Relaxed crystal structures

ZrAl2 (Fd-3m), relaxed in PBE:
{"group": "Fd-3m", "origin": 2, "cell": {"a": 7.523}, "sites": [["Zr", "8a", 0.125, 0.125, 0.125], ["Al", "16d", 0.5, 0.5, 0.5]]}

ZrGa2 (Fd-3m), relaxed in PBE:
{"group": "Fd-3m", "origin": 2, "cell": {"a": 7.471}, "sites": [["Zr", "8a", 0.125, 0.125, 0.125], ["Ga", "16d", 0.5, 0.5, 0.5]]}

ZrGa2 (Fd-3m), relaxed in r2SCAN:
{"group": "Fd-3m", "origin": 2, "cell": {"a": 7.415}, "sites": [["Zr", "8a", 0.125, 0.125, 0.125], ["Ga", "16d", 0.5, 0.5, 0.5]]}
